Relaxed structures: AlAs0.3125Sb0.6875/GaSb on In0.875Ga0.125As(001)

Each layer is strained to the substrate's lattice, and an alloy is one quasirandom cell.

Bulk AlAs0.3125Sb0.6875, strained in its (001) plane (16 Al, 5 As and 11 Sb atoms), relaxed in r2SCAN+rVV10:
32
Lattice="8.5305 0 0 0 8.5305 0 0 0 11.962" pbc="T T T"
Al 0.004 4.278 0.774
Al 4.261 4.264 0.802
Al 0.122 8.515 0.849
Al 4.136 0.001 0.872
Sb 2.116 4.277 2.337
Sb 6.415 4.285 2.334
As 2.112 8.507 2.344
Sb 6.412 8.514 2.322
Al 2.036 2.03 3.75
Al 2.122 6.487 3.827
Al 6.515 2.141 3.858
Al 6.403 6.391 3.932
As 0.047 2.135 5.243
Sb 4.239 2.135 5.233
As 0.034 6.399 5.233
As 4.228 6.391 5.221
Al 0.107 4.276 6.619
Al 4.26 8.42 6.633
Al 0.013 8.526 6.556
Al 4.15 4.369 6.694
As 2.111 4.288 8.119
Sb 6.41 4.284 8.134
Sb 2.116 8.519 8.148
Sb 6.42 8.514 8.133
Al 2.132 2.247 9.571
Al 2.116 6.292 9.594
Al 6.394 2.121 9.69
Al 6.41 6.412 9.717
Sb 0.039 2.124 11.209
Sb 4.222 2.126 11.213
Sb 0.041 6.407 11.213
Sb 4.222 6.405 11.217

Bulk GaSb, strained in its (001) plane (GaSb), relaxed in r2SCAN+rVV10:
{"group": "I-4m2", "cell": {"a": 4.265, "c": 6.176}, "sites": [["Ga", "2d", 0, 0.5, 0.75], ["Sb", "2b", 0, 0, 0.5]]}

A superlattice of the two layers (24 Al, 9 As, 24 Ga and 39 Sb atoms), relaxed in r2SCAN:
96
Lattice="8.5305 0 0 0 8.5305 0 0 0 36.4797" pbc="T T T"
Al 0.003 4.292 0.707
Al 4.262 4.263 0.754
Al 0.101 8.5 0.837
Al 4.156 8.528 0.878
Sb 2.11 4.28 2.289
Sb 6.421 4.289 2.293
As 2.106 8.501 2.32
Sb 6.415 8.509 2.336
Al 2.032 2.035 3.723
Al 6.52 2.152 3.841
Al 2.121 6.479 3.808
Al 6.405 6.38 3.923
As 0.05 2.138 5.231
Sb 4.237 2.139 5.212
As 0.037 6.393 5.225
As 4.226 6.386 5.212
Al 0.015 8.525 6.55
Al 0.107 4.275 6.619
Al 4.258 8.421 6.621
Al 4.15 4.366 6.688
As 2.113 4.287 8.117
Sb 6.409 4.282 8.137
Sb 2.118 8.519 8.147
Sb 6.418 8.514 8.131
Al 2.132 2.251 9.575
Al 2.117 6.288 9.598
Al 6.394 2.12 9.698
Al 6.411 6.411 9.724
Sb 0.041 2.131 11.221
Sb 4.219 2.132 11.224
Sb 0.045 6.4 11.224
Sb 4.22 6.399 11.229
Al 4.126 0.002 12.838
Al 0.004 4.278 12.767
Al 4.26 4.263 12.792
Al 0.131 8.515 12.817
Sb 2.116 4.279 14.343
Sb 6.413 4.288 14.336
As 2.112 8.508 14.329
Sb 6.409 8.513 14.263
Al 2.026 2.023 15.752
Al 6.521 2.112 15.826
Al 2.128 6.496 15.838
Al 6.397 6.426 15.909
As 0.027 2.103 17.229
Sb 4.254 2.108 17.217
As 0.015 6.429 17.212
As 4.247 6.432 17.219
Ga 0.024 4.278 18.566
Ga 4.243 4.362 18.633
Ga 0.003 8.52 18.617
Ga 4.265 8.442 18.687
Sb 6.414 4.288 20.137
Sb 2.118 4.289 20.18
Sb 2.117 8.509 20.199
Sb 6.416 8.509 20.193
Ga 2.131 2.137 21.713
Ga 6.4 2.145 21.699
Ga 6.424 6.386 21.741
Ga 2.109 6.396 21.758
Sb 4.269 2.138 23.263
Sb 8.528 2.138 23.268
Sb 4.271 6.393 23.273
Sb 8.528 6.393 23.317
Ga 4.268 0.003 24.823
Ga 8.529 0.011 24.837
Ga 0 4.255 24.844
Ga 4.267 4.263 24.829
Sb 2.136 0.003 26.385
Sb 6.395 0.004 26.385
Sb 2.136 4.261 26.385
Sb 6.395 4.262 26.385
Ga 2.135 2.135 27.942
Ga 6.396 2.134 27.937
Ga 2.133 6.394 27.937
Ga 6.397 6.397 27.933
Sb 4.269 2.137 29.488
Sb 8.527 2.137 29.49
Sb 4.269 6.393 29.489
Sb 8.527 6.393 29.489
Ga 0 0 31.034
Ga 4.265 0.002 31.028
Ga 4.275 4.262 31.05
Ga 8.52 4.264 31.056
Sb 2.137 0.004 32.574
Sb 6.393 0.003 32.576
Sb 2.137 4.259 32.588
Sb 6.393 4.261 32.636
Ga 2.133 2.126 34.138
Ga 2.148 6.403 34.117
Ga 6.395 2.099 34.172
Ga 6.383 6.43 34.156
Sb 0.017 2.097 35.713
Sb 4.246 2.097 35.72
Sb 0.02 6.433 35.658
Sb 4.246 6.429 35.717
